Relaxed structures from a DFT study of interstitial O near the interface of amorphous Al2O3 on amorphous InGa3Zn2O8

They can include metastable forms and reference structures, such as a clean host or a free molecule. Learned potentials proposed many of the starting structures, and made any amorphous part.

A periodic cell (Al52Ga30In10O159Zn20, charge +1, net moment 1 μB), relaxed in r2SCAN:
271
Lattice="11 0 0 0 11 0 0 0 25.3497" pbc="T T T"
O 7.842 9.325 0.232
Ga 8.321 3.844 0.281
O 0.281 9.865 0.295
In 2.452 3.804 0.497
O 5.494 7.081 0.558
Zn 7.436 0.258 0.686
Zn 3.598 0.654 0.676
Ga 5.484 5.156 0.958
Ga 3.392 7.23 1.024
Ga 9.571 9.063 0.95
O 5.804 3.139 1.218
O 8.925 5.415 1.2
In 10.957 6.133 1.242
O 1.495 7.674 1.202
O 3.63 5.36 1.267
O 2.964 2.207 1.738
O 8.927 2.775 1.674
O 3.285 10.074 1.745
O 0.34 0.926 1.799
Zn 10.869 2.802 1.766
Zn 1.437 9.673 1.914
O 6.25 0.314 2.232
O 8.965 10.498 2.152
O 0.762 4.409 2.346
O 9.851 7.753 2.335
Ga 6.037 2.061 2.65
O 5.981 5.487 2.786
Zn 8.278 6.392 2.769
O 3.924 7.762 2.781
O 7.191 7.979 2.979
Ga 10.265 0.312 3.192
Zn 8.642 3.691 3.296
Ga 5.6 7.245 3.381
Ga 2.813 1.953 3.51
Ga 3.851 9.83 3.461
In 7.283 9.968 3.484
O 0.377 9.774 3.617
O 4.638 2.511 3.885
Zn 4.736 4.532 3.87
O 0.934 6.67 3.88
O 7.258 2.441 3.986
Ga 10.693 8.024 3.968
Ga 1.253 4.776 4.096
O 2.874 0.294 4.19
O 10.013 1.807 4.306
O 8.696 5.248 4.325
Zn 2.763 7.111 4.321
O 5.416 9.706 4.409
O 1.756 2.928 4.613
O 3.116 5.2 4.728
O 8.656 10.646 4.934
O 2.96 8.863 5.057
Zn 1.593 10.285 5.149
Ga 8.311 1.494 5.225
O 5.211 7.202 5.212
Ga 5.499 2.433 5.575
O 5.887 4.252 5.614
O 10.01 7.96 5.641
O 0.507 4.672 5.848
Zn 10.713 2.862 5.867
Ga 4.622 8.836 6.005
O 6.657 1.121 6.136
In 7.797 4.948 6.215
Zn 4.763 5.811 6.378
O 8.757 2.851 6.508
In 2.43 3.832 6.56
Zn 10.73 6.304 6.604
O 4.055 2.434 6.749
In 9.124 9.549 6.708
O 0.525 10.263 6.695
O 4.543 10.434 7.013
O 7.087 9.141 7.223
Ga 6.32 10.795 7.425
O 0.954 2.429 7.454
O 9.156 5.735 7.5
O 1.34 7.023 7.463
O 6.28 6.004 7.626
Zn 1.486 0.548 7.777
O 3.651 5.083 7.761
O 4.212 8.037 7.814
Ga 0.848 8.712 7.775
O 8.838 0.236 8.096
Ga 4.441 1.905 8.459
In 8.04 2.216 8.488
O 10.112 8.806 8.47
O 6.129 1.175 8.716
Zn 2.882 6.711 8.715
Ga 3.855 9.787 8.698
In 6.179 7.822 8.797
O 3.144 0.727 8.897
Ga 5.404 4.822 8.941
O 2.012 9.539 8.884
O 7.113 4.03 9.011
Ga 0.366 2.741 9.219
Zn 8.775 5.148 9.291
O 9.645 3.239 9.535
O 5.507 9.715 9.627
O 0.239 0.879 9.72
O 4.502 3.286 9.669
O 1.617 3.966 9.806
Ga 9.576 10.948 9.806
Ga 9.511 7.902 9.939
O 4.867 6.299 9.961
O 7.797 7.265 9.958
Zn 1.9 0.051 10.37
O 10.097 6.232 10.371
Zn 6.302 0.253 10.581
O 8.205 1.034 10.567
O 2.132 6.937 10.619
Ga 3.078 3.354 10.821
O 9.783 9.483 10.986
In 0.772 5.405 11.199
O 3.022 9.812 11.284
O 2.444 1.756 11.488
In 9.169 2.613 11.681
Zn 7.837 6.323 11.752
Ga 4.428 6.383 11.76
Ga 2.204 8.315 11.883
O 5.308 1.057 12.043
O 3.522 4.688 12.033
O 0.018 3.544 12.06
O 8.202 4.472 12.114
O 6.075 6.94 12.39
Zn 3.675 0.185 12.502
O 10.287 1.066 12.799
Ga 1.059 1.571 12.758
Ga 9.861 9.132 12.846
O 3.495 7.496 12.968
O 8.511 7.857 12.957
O 0.64 8.359 12.979
O 0.675 5.675 13.297
Ga 6.186 1.895 13.385
O 1.961 0.067 13.453
Ga 6.747 8.276 13.517
O 8.032 2.134 13.609
O 5.992 3.708 13.647
O 6.593 10.074 13.747
Al 0.175 4.086 13.841
Zn 4.108 4.147 13.758
Al 7.837 4.111 13.811
O 1.391 2.802 14.027
Al 0.732 7.101 14.272
O 9.723 10.049 14.433
Ga 9.459 0.965 14.57
O 9.548 4.037 14.571
O 7.519 5.636 14.764
Al 3.767 7.535 14.8
O 4.219 5.734 14.994
O 5.537 1.393 15.1
O 5.785 7.648 15.065
O 3.404 9.342 15.062
Al 2.038 10.509 15.094
O 2.12 6.855 15.276
O 10.365 7.324 15.329
Al 6.509 10.879 15.287
O 3.328 3.46 15.507
Al 5.898 5.82 15.592
Al 8.798 6.535 15.698
Al 1.534 2.533 15.801
O 0.857 4.325 15.846
Al 2.562 5.167 15.844
O 8.095 0.405 15.904
O 10.581 1.927 15.871
Al 9.985 9.04 15.946
O 2.36 0.972 16.022
O 0.727 9.701 16.011
O 8.296 8.253 16.07
Al 4.839 2.729 16.151
Al 9.872 3.595 16.355
O 5.871 4.158 16.45
O 5.785 9.847 16.49
Al 6.623 8.25 16.71
Al 4.118 9.408 16.695
O 8.175 2.907 16.949
O 9.059 5.222 16.904
O 4.125 7.694 16.994
O 6.74 6.41 17.148
Al 7.385 4.458 17.335
Al 8.061 1.245 17.468
O 2.66 5.333 17.595
O 4.421 1.99 17.657
O 1.649 2.601 17.74
Al 1.244 9.684 17.733
O 3.005 10.24 17.659
Al 2.797 1.072 17.904
Al 2.949 7.016 18.112
O 10.273 9.18 18.066
O 10.436 3.52 18.168
O 1.498 8.014 18.186
O 6.636 0.651 18.334
Al 1.272 4.367 18.323
O 6.915 8.581 18.44
O 9.457 0.853 18.486
Al 0.029 1.837 18.506
O 1.012 0.25 18.565
O 0.228 5.8 18.559
Al 9.56 5.123 18.888
Al 7.341 6.877 18.897
Al 10.843 7.516 18.865
O 7.612 4.846 19.049
O 9.094 6.936 19.026
Al 5.25 1.619 19.215
Al 6.481 10.113 19.353
Al 9.554 10.284 19.35
O 3.506 1.005 19.669
O 4.852 9.401 19.725
O 3.545 6.84 19.751
O 6.12 2.953 20.106
O 1.915 4.253 20.056
O 6.081 6.497 20.093
O 0.563 1.924 20.216
O 8.048 10.057 20.232
Al 1.105 0.197 20.469
Al 6.264 4.737 20.506
O 9.899 4.797 20.61
O 0.267 7.643 20.6
Al 4.977 7.84 20.631
O 2.242 9.792 20.604
O 5.815 0.527 20.652
Al 3.018 5.482 20.744
Al 3.907 10.575 20.696
O 10.55 10.37 20.774
Al 1.317 3.066 21.266
O 4.476 4.615 21.268
Al 0.041 6.016 21.396
Al 6.639 1.92 21.51
Al 1.824 8.209 21.509
O 6.32 8.561 21.699
O 1.809 6.24 21.818
O 3.663 8.145 21.91
Al 7.705 9.568 21.904
O 8.363 2.308 22.007
O 7.375 4.837 21.991
Al 9.138 4.129 22.131
O 1.144 0.461 22.267
O 2.729 2.625 22.302
O 0.17 3.733 22.408
O 4.005 10.997 22.515
Al 10.75 10.218 22.592
O 9.903 6.106 22.724
O 9.202 9.07 22.715
Al 4.199 3.612 22.792
O 7.19 0.053 22.895
O 5.691 2.565 22.884
O 0.917 8.841 23.036
Al 2.586 0.969 23.076
O 5.179 6.363 23.204
Al 6.831 5.648 23.445
Al 8.515 1.294 23.479
Al 9.333 7.498 23.55
Al 4.25 7.924 23.513
Al 5.468 10.757 23.525
O 4.352 5.263 23.765
O 10.045 0.455 23.885
O 9.261 3.874 24.021
O 7.653 7.092 24.035
Al 0.031 3.914 24.125
O 5.446 9.085 24.143
O 3.967 3.1 24.555
O 2.933 7.913 24.642
O 2.147 0.56 24.71
Al 5.733 2.499 24.791
Al 1.111 8.36 24.788
O 7.592 1.887 24.882
O 6.678 4.562 24.857
O 5.266 0.736 24.967
O 0.967 5.116 24.995
O 10.328 7.684 25.004
Al 6.642 8.147 25.091
O 0.495 2.562 25.159
Al 0.441 0.721 25.269

A periodic cell (Al52Ga30In10O159Zn20, charge +1, net moment 1 μB), relaxed in r2SCAN:
271
Lattice="11 0 0 0 11 0 0 0 25.3497" pbc="T T T"
O 7.871 9.386 0.207
Ga 8.324 3.882 0.309
O 0.253 9.886 0.316
In 2.466 3.841 0.464
O 5.586 7.1 0.533
Zn 3.58 0.643 0.694
Zn 7.556 0.324 0.761
Ga 5.483 5.143 0.975
Ga 3.3 7.287 1.038
Ga 9.562 9.073 0.963
O 3.637 5.439 1.142
O 5.789 3.169 1.243
O 8.907 5.441 1.225
In 10.936 6.145 1.242
O 1.444 7.696 1.212
O 2.978 2.247 1.701
O 8.93 2.791 1.683
O 3.257 10.064 1.737
O 0.335 0.93 1.83
Zn 10.876 2.811 1.792
Zn 1.398 9.748 1.941
O 6.245 0.329 2.212
O 8.954 10.531 2.159
O 0.77 4.428 2.323
O 9.828 7.774 2.346
Ga 6.016 2.067 2.658
O 5.945 5.524 2.784
Zn 8.26 6.416 2.8
O 3.915 7.769 2.758
O 7.158 8.005 2.936
Ga 10.238 0.333 3.236
Zn 8.641 3.692 3.325
Ga 5.58 7.279 3.411
Ga 2.808 1.982 3.484
Ga 3.829 9.831 3.455
In 7.262 9.989 3.493
O 0.352 9.795 3.637
O 4.626 2.524 3.886
Zn 4.76 4.555 3.929
O 0.921 6.684 3.869
O 7.248 2.445 3.98
Ga 10.685 8.036 3.977
O 2.856 0.31 4.147
Ga 1.246 4.781 4.083
O 9.988 1.855 4.312
O 8.654 5.262 4.341
Zn 2.754 7.109 4.342
O 5.399 9.685 4.391
O 1.738 2.927 4.589
O 3.087 5.197 4.675
O 8.673 10.667 4.911
O 2.941 8.879 5.035
Ga 8.29 1.51 5.237
O 5.158 7.193 5.213
Zn 1.593 10.319 5.151
Ga 5.483 2.43 5.582
O 5.885 4.247 5.633
O 9.983 7.967 5.639
O 0.496 4.679 5.828
Zn 10.677 2.892 5.899
Ga 4.594 8.83 6.008
O 6.63 1.091 6.101
In 7.785 4.985 6.263
Zn 4.773 5.815 6.439
O 8.725 2.853 6.526
In 2.417 3.841 6.544
Zn 10.731 6.312 6.605
O 4.035 2.426 6.742
In 9.118 9.563 6.706
O 0.519 10.277 6.69
O 4.518 10.434 6.997
O 7.078 9.147 7.193
O 0.945 2.433 7.449
O 1.342 7.046 7.434
Ga 6.296 10.79 7.421
O 9.19 5.719 7.521
O 6.297 5.995 7.663
Zn 1.488 0.554 7.78
O 3.601 5.076 7.76
O 4.199 8.039 7.814
Ga 0.843 8.724 7.771
O 8.843 0.238 8.093
Ga 4.435 1.922 8.457
In 8.042 2.212 8.513
O 10.11 8.823 8.476
O 6.124 1.182 8.696
Zn 2.865 6.69 8.707
Ga 3.847 9.788 8.693
In 6.179 7.818 8.779
O 3.147 0.735 8.9
O 2.004 9.556 8.876
Ga 5.465 4.824 8.977
O 7.14 3.999 9.107
Ga 0.38 2.734 9.221
Zn 8.79 5.119 9.291
O 9.665 3.222 9.549
O 5.513 9.727 9.593
O 0.248 0.873 9.721
O 4.51 3.298 9.667
O 1.617 3.967 9.813
Ga 9.589 10.934 9.799
Ga 9.505 7.907 9.936
O 4.866 6.299 9.971
O 7.777 7.336 9.992
Zn 1.909 0.05 10.372
O 10.053 6.233 10.411
Zn 6.312 0.249 10.563
O 8.214 1.016 10.569
O 2.084 6.942 10.594
Ga 3.084 3.362 10.815
O 9.806 9.48 10.994
In 0.753 5.402 11.195
O 3.031 9.8 11.275
O 2.46 1.758 11.487
In 9.178 2.604 11.678
Zn 7.878 6.312 11.738
Ga 4.467 6.363 11.771
Ga 2.21 8.3 11.866
O 5.326 1.042 12.036
O 3.535 4.685 12.038
O 0.03 3.536 12.062
O 8.217 4.459 12.126
O 6.109 6.897 12.417
Zn 3.689 0.177 12.486
O 10.303 1.066 12.81
Ga 1.076 1.569 12.755
Ga 9.878 9.124 12.848
O 3.51 7.482 12.951
O 8.54 7.836 12.978
O 0.66 8.359 12.987
O 0.676 5.673 13.297
Ga 6.196 1.882 13.38
O 1.985 0.066 13.451
Ga 6.773 8.252 13.52
O 8.04 2.12 13.61
O 5.996 3.693 13.656
O 6.602 10.047 13.747
Al 0.188 4.078 13.834
Zn 4.106 4.128 13.759
Al 7.849 4.092 13.814
O 1.406 2.795 14.029
Al 0.743 7.098 14.273
O 9.732 10.043 14.436
Ga 9.473 0.958 14.572
O 9.564 4.016 14.569
O 7.535 5.609 14.781
Al 3.774 7.517 14.779
O 4.222 5.718 14.996
O 5.544 1.373 15.093
O 5.789 7.623 15.066
O 3.413 9.317 15.067
Al 2.058 10.501 15.088
O 2.131 6.843 15.276
O 10.384 7.323 15.342
Al 6.516 10.86 15.281
O 3.333 3.45 15.517
Al 5.902 5.797 15.585
Al 8.818 6.529 15.687
Al 1.552 2.525 15.802
O 0.857 4.315 15.842
O 8.101 0.396 15.897
O 10.607 1.913 15.893
Al 2.562 5.156 15.852
O 2.376 0.963 16.025
Al 9.99 9.04 15.951
O 0.744 9.696 16.001
Al 4.852 2.714 16.14
O 8.296 8.237 16.059
Al 9.913 3.595 16.346
O 5.886 4.137 16.444
O 5.791 9.825 16.484
Al 6.622 8.224 16.696
Al 4.126 9.38 16.701
O 8.204 2.902 16.938
O 9.1 5.22 16.898
O 4.143 7.673 17.027
O 6.754 6.378 17.149
Al 7.415 4.455 17.296
Al 8.066 1.238 17.456
O 2.65 5.319 17.606
O 4.446 1.98 17.651
Al 1.262 9.68 17.716
O 3.019 10.231 17.658
O 1.671 2.594 17.753
Al 2.819 1.065 17.901
O 10.255 9.18 18.025
Al 2.955 6.997 18.13
O 10.465 3.526 18.176
O 1.502 8.008 18.179
O 6.646 0.611 18.316
Al 1.297 4.348 18.375
O 6.904 8.55 18.428
O 9.457 0.848 18.477
Al 0.035 1.821 18.483
O 1.013 0.232 18.561
O 0.266 5.8 18.659
Al 10.831 7.536 18.833
Al 9.585 5.109 18.877
Al 7.335 6.866 18.888
O 7.663 4.812 19.022
O 9.092 6.917 18.994
Al 5.286 1.585 19.193
Al 6.461 10.069 19.337
Al 9.53 10.272 19.332
O 3.532 0.995 19.654
O 4.833 9.345 19.722
O 3.527 6.786 19.78
O 6.266 2.866 20.074
O 1.929 4.234 20.13
O 6.09 6.427 20.1
O 0.563 1.916 20.198
O 8.026 10.031 20.215
Al 1.067 0.185 20.461
Al 6.473 4.677 20.453
O 5.798 0.469 20.629
O 9.855 4.811 20.624
O 0.154 7.785 20.564
O 2.232 9.803 20.624
Al 4.987 7.801 20.663
Al 3.919 10.557 20.673
Al 2.8 5.602 20.835
O 10.501 10.401 20.764
O 4.708 4.185 21.062
Al 1.275 3.029 21.298
Al 10.88 6.163 21.315
Al 6.699 1.806 21.509
Al 1.754 8.254 21.532
O 6.313 8.508 21.719
O 1.596 6.361 21.828
O 3.638 8.076 21.937
Al 7.662 9.55 21.887
O 8.377 2.333 22.034
O 7.352 4.865 22.052
O 3.986 5.082 22.076
Al 9.149 4.167 22.186
O 1.065 0.439 22.264
O 2.684 2.485 22.315
O 0.125 3.664 22.438
O 3.982 10.949 22.506
Al 10.682 10.233 22.587
Al 4.172 3.352 22.713
O 9.837 6.12 22.709
O 9.166 9.09 22.718
O 7.177 0.101 22.842
O 5.686 2.411 22.865
Al 2.524 0.831 23.065
O 0.868 8.879 23.052
Al 8.514 1.322 23.499
Al 6.767 5.724 23.49
Al 4.261 8.006 23.549
Al 5.452 10.864 23.542
Al 9.333 7.521 23.559
O 5.167 6.483 23.725
O 10.021 0.469 23.917
Al 0.032 3.903 24.145
O 9.266 3.894 24.065
O 7.691 7.114 24.066
O 5.443 9.203 24.183
O 4.095 3.431 24.484
O 2.12 0.54 24.721
O 2.917 8.03 24.675
Al 5.755 2.58 24.8
Al 1.086 8.407 24.803
O 7.579 1.895 24.899
O 6.663 4.541 24.851
O 5.167 0.861 24.953
O 0.963 5.13 24.98
O 10.328 7.696 25.007
Al 6.677 8.229 25.022
O 0.512 2.566 25.184
Al 0.417 0.732 25.288

A periodic cell (Al52Ga30In10O159Zn20, charge +2), relaxed in r2SCAN:
271
Lattice="11 0 0 0 11 0 0 0 25.3497" pbc="T T T"
Ga 8.341 3.839 0.219
O 7.865 9.355 0.23
O 0.292 9.883 0.282
In 2.447 3.838 0.498
O 5.516 7.075 0.548
Zn 7.54 0.312 0.727
Zn 3.604 0.673 0.696
Ga 9.586 9.077 0.945
Ga 5.508 5.164 0.991
Ga 3.392 7.244 1.03
O 8.907 5.426 1.133
O 5.82 3.172 1.217
O 3.646 5.378 1.25
O 1.495 7.69 1.21
In 10.95 6.153 1.26
O 8.956 2.788 1.622
O 2.972 2.241 1.733
Zn 10.893 2.83 1.725
O 3.293 10.09 1.746
O 0.349 0.957 1.769
Zn 1.444 9.691 1.907
O 8.982 10.529 2.139
O 6.269 0.336 2.208
O 0.762 4.429 2.345
O 9.842 7.763 2.335
Ga 6.035 2.077 2.645
Zn 8.262 6.388 2.738
O 5.992 5.509 2.804
O 3.93 7.774 2.778
O 7.192 7.998 2.945
Ga 10.284 0.345 3.176
Zn 8.671 3.677 3.267
Ga 5.606 7.274 3.389
Ga 2.815 1.977 3.508
Ga 3.85 9.848 3.465
In 7.287 9.984 3.473
O 0.377 9.796 3.605
O 4.642 2.523 3.882
Zn 4.743 4.55 3.887
O 0.932 6.686 3.875
O 7.277 2.454 3.955
Ga 10.692 8.042 3.965
Ga 1.255 4.793 4.1
O 2.869 0.314 4.182
O 10.015 1.835 4.287
O 8.705 5.249 4.284
Zn 2.762 7.127 4.314
O 5.423 9.713 4.398
O 1.758 2.95 4.613
O 3.118 5.221 4.729
O 8.66 10.661 4.92
O 2.965 8.88 5.048
Zn 1.595 10.301 5.147
Ga 8.309 1.508 5.208
O 5.223 7.217 5.214
Ga 5.482 2.439 5.582
O 5.884 4.255 5.611
O 10.018 7.975 5.642
Zn 10.709 2.875 5.869
O 0.505 4.689 5.851
Ga 4.626 8.849 6.005
O 6.653 1.132 6.117
In 7.799 4.958 6.178
Zn 4.766 5.828 6.382
O 8.751 2.867 6.487
In 2.423 3.843 6.573
Zn 10.737 6.321 6.608
In 9.123 9.564 6.696
O 0.539 10.277 6.699
O 4.044 2.439 6.755
O 4.541 10.447 7.009
O 7.086 9.15 7.214
Ga 6.322 10.806 7.41
O 0.946 2.44 7.451
O 9.152 5.745 7.471
O 1.336 7.04 7.472
O 6.286 6.001 7.62
Zn 1.488 0.566 7.785
O 3.651 5.096 7.755
O 4.214 8.047 7.802
Ga 0.85 8.734 7.786
O 8.84 0.251 8.069
Ga 4.442 1.909 8.463
In 8.036 2.221 8.466
O 10.108 8.842 8.475
O 6.13 1.176 8.707
Zn 2.9 6.73 8.707
Ga 3.858 9.796 8.696
In 6.185 7.822 8.787
O 3.143 0.735 8.911
Ga 5.416 4.827 8.94
O 2.02 9.537 8.904
O 7.12 4.03 9.031
Ga 0.362 2.745 9.224
Zn 8.779 5.152 9.266
O 9.634 3.235 9.51
O 5.503 9.708 9.628
O 0.242 0.879 9.71
O 4.51 3.292 9.669
O 1.636 3.963 9.783
Ga 9.584 10.931 9.773
O 7.803 7.246 9.949
Ga 9.511 7.902 9.931
O 4.868 6.306 9.951
O 10.128 6.234 10.315
Zn 1.901 0.067 10.387
Zn 6.299 0.244 10.578
O 8.206 1.006 10.551
O 2.176 6.953 10.623
Ga 3.085 3.352 10.821
O 9.785 9.478 10.981
In 0.805 5.427 11.147
O 3.014 9.833 11.313
O 2.442 1.776 11.528
In 9.135 2.587 11.648
Zn 7.814 6.311 11.747
Ga 4.405 6.393 11.747
Ga 2.21 8.33 11.9
O 5.309 1.053 12.041
O 10.998 3.538 11.951
O 3.507 4.696 12.031
O 8.228 4.471 12.13
O 6.06 6.933 12.383
Zn 3.677 0.191 12.531
O 10.292 1.109 12.821
Ga 1.072 1.586 12.808
Ga 9.853 9.111 12.831
O 8.498 7.844 12.944
O 3.489 7.492 12.982
O 0.639 8.345 12.979
O 0.641 5.657 13.263
Ga 6.178 1.893 13.386
O 1.957 0.089 13.491
Ga 6.736 8.269 13.51
O 8.027 2.138 13.612
O 5.988 3.708 13.637
Al 0.062 4.07 13.664
O 6.587 10.065 13.749
Al 7.83 4.099 13.819
Zn 4.109 4.162 13.756
O 1.293 2.88 14.071
Al 0.727 7.069 14.255
O 9.726 10.042 14.41
Ga 9.454 0.963 14.576
O 9.562 4.048 14.585
O 7.518 5.618 14.776
Al 3.756 7.522 14.816
O 4.224 5.726 15.008
O 5.532 1.385 15.098
O 5.793 7.638 15.067
O 3.377 9.331 15.066
Al 2.01 10.497 15.124
O 2.106 6.809 15.269
O 10.358 7.3 15.306
Al 6.505 10.873 15.287
O 3.314 3.447 15.495
Al 5.899 5.811 15.602
Al 8.801 6.509 15.706
Al 1.482 2.523 15.84
O 8.098 0.386 15.905
O 10.568 1.915 15.886
Al 2.585 5.147 15.877
Al 9.976 9.016 15.903
O 2.329 0.967 16.034
O 0.695 9.682 16.044
O 0.887 4.297 16.143
O 8.306 8.235 16.077
Al 4.824 2.716 16.151
Al 9.886 3.586 16.381
O 5.863 4.143 16.456
O 5.778 9.84 16.492
Al 6.624 8.244 16.705
Al 4.107 9.411 16.691
O 8.171 2.888 16.938
O 9.057 5.207 16.922
O 4.119 7.696 16.977
O 6.741 6.401 17.156
Al 7.385 4.434 17.333
Al 8.07 1.228 17.471
O 4.403 1.961 17.65
O 2.721 5.342 17.624
O 2.971 10.216 17.659
O 1.632 2.536 17.804
Al 1.205 9.649 17.775
Al 2.775 1.046 17.917
Al 2.968 7.024 18.119
O 10.282 9.13 18.146
O 10.39 3.477 18.216
Al 1.253 4.355 18.192
O 1.494 7.98 18.235
O 6.637 0.637 18.331
O 6.936 8.573 18.436
O 9.449 0.826 18.513
O 0.989 0.215 18.618
Al 0.019 1.819 18.571
O 0.205 5.758 18.583
Al 9.548 5.063 18.944
Al 7.342 6.867 18.896
Al 10.839 7.465 18.921
O 7.594 4.812 19.055
O 9.091 6.887 19.098
Al 5.238 1.592 19.198
Al 6.489 10.101 19.344
Al 9.55 10.257 19.376
O 3.5 0.975 19.672
O 4.865 9.381 19.721
O 3.576 6.862 19.754
O 1.92 4.271 20.002
O 6.104 2.923 20.094
O 6.08 6.487 20.087
O 0.554 1.903 20.29
O 8.037 10.042 20.253
Al 1.099 0.162 20.5
Al 6.232 4.715 20.463
O 5.798 0.498 20.644
Al 4.994 7.835 20.642
O 2.242 9.76 20.619
O 9.851 4.695 20.673
Al 3.047 5.472 20.678
O 0.291 7.483 20.672
Al 3.916 10.548 20.696
O 10.552 10.313 20.802
Al 1.413 3.07 21.223
O 4.481 4.592 21.227
Al 6.609 1.883 21.494
Al 0.113 5.783 21.543
Al 1.84 8.19 21.539
O 6.324 8.516 21.735
O 1.901 6.264 21.814
O 3.684 8.165 21.924
Al 7.691 9.552 21.922
O 8.322 2.308 21.98
O 7.289 4.856 21.99
Al 8.947 4.115 22.108
O 1.141 0.412 22.3
O 2.79 2.547 22.258
O 0.5 4.017 22.389
O 4.018 10.956 22.523
Al 10.739 10.192 22.619
Al 4.199 3.587 22.747
O 9.192 9.065 22.737
O 9.882 6.075 22.77
O 7.184 0.065 22.891
O 5.688 2.562 22.87
O 0.913 8.811 23.046
Al 2.6 0.921 23.069
O 5.108 6.36 23.224
Al 6.789 5.694 23.441
Al 8.513 1.307 23.465
Al 4.258 7.989 23.534
O 4.18 5.334 23.647
Al 9.33 7.491 23.56
Al 5.475 10.784 23.553
O 10.037 0.468 23.882
O 9.306 3.792 23.922
O 7.633 7.11 24.036
Al 0.075 3.98 24.074
O 5.462 9.118 24.182
O 3.989 3.192 24.538
O 2.167 0.582 24.717
O 2.942 7.95 24.659
Al 5.743 2.542 24.784
O 6.653 4.556 24.806
Al 1.112 8.364 24.802
O 7.594 1.915 24.868
O 5.235 0.8 24.957
O 0.96 5.165 25.016
O 10.324 7.696 25.014
O 0.525 2.6 25.098
Al 6.659 8.176 25.123
Al 0.453 0.748 25.246
